Relaxed crystal structures

Eu2Si4N7 (F-43m), relaxed in PBE:
{"group": "F-43m", "cell": {"a": 8.623}, "sites": [["Eu", "4a", 0, 0, 0], ["Eu", "4d", 0.75, 0.75, 0.75], ["Si", "16e", 0.3833, 0.3833, 0.3833], ["N", "24f", 0.2701, 0, 0], ["N", "4c", 0.25, 0.25, 0.25]]}

EuIr3Si2 (Imma), relaxed in PBE:
{"group": "Imma", "cell": {"a": 7.215, "b": 9.801, "c": 5.633}, "sites": [["Eu", "4e", 0, 0.25, 0.7274], ["Ir", "4c", 0.25, 0.25, 0.25], ["Ir", "8f", 0.2802, 0, 0], ["Si", "8h", 0, 0.0795, 0.2016]]}

EuSi2O5 (C2/c), relaxed in PBE:
{"group": "C2/c", "cell": {"a": 6.611, "b": 8.696, "c": 6.648, "beta": 113.09}, "sites": [["Eu", "4e", 0, 0.1648, 0.25], ["Si", "4b", 0.5, 0, 0.5], ["Si", "4e", 0, 0.1923, 0.75], ["O", "4e", 0.5, 0.0555, 0.75], ["O", "8f", 0.198, 0.0778, 0.9088], ["O", "8f", 0.4091, 0.1939, 0.3975]]}

SrSi2O5 (C2/c), no spin, relaxed in PBE:
{"group": "C2/c", "cell": {"a": 6.59, "b": 8.693, "c": 6.652, "beta": 112.85}, "sites": [["Sr", "4e", 0, 0.1645, 0.25], ["Si", "4b", 0.5, 0, 0.5], ["Si", "4e", 0, 0.1943, 0.75], ["O", "4e", 0.5, 0.0554, 0.75], ["O", "8f", 0.1964, 0.0794, 0.9095], ["O", "8f", 0.4078, 0.1928, 0.3972]]}

EuIr4Si3 (P4/mmm), relaxed in PBE:
{"group": "P4/mmm", "cell": {"a": 4.077, "c": 7.885}, "sites": [["Eu", "1a", 0, 0, 0], ["Ir", "4i", 0, 0.5, 0.3177], ["Si", "2h", 0.5, 0.5, 0.1647], ["Si", "1b", 0, 0, 0.5]]}
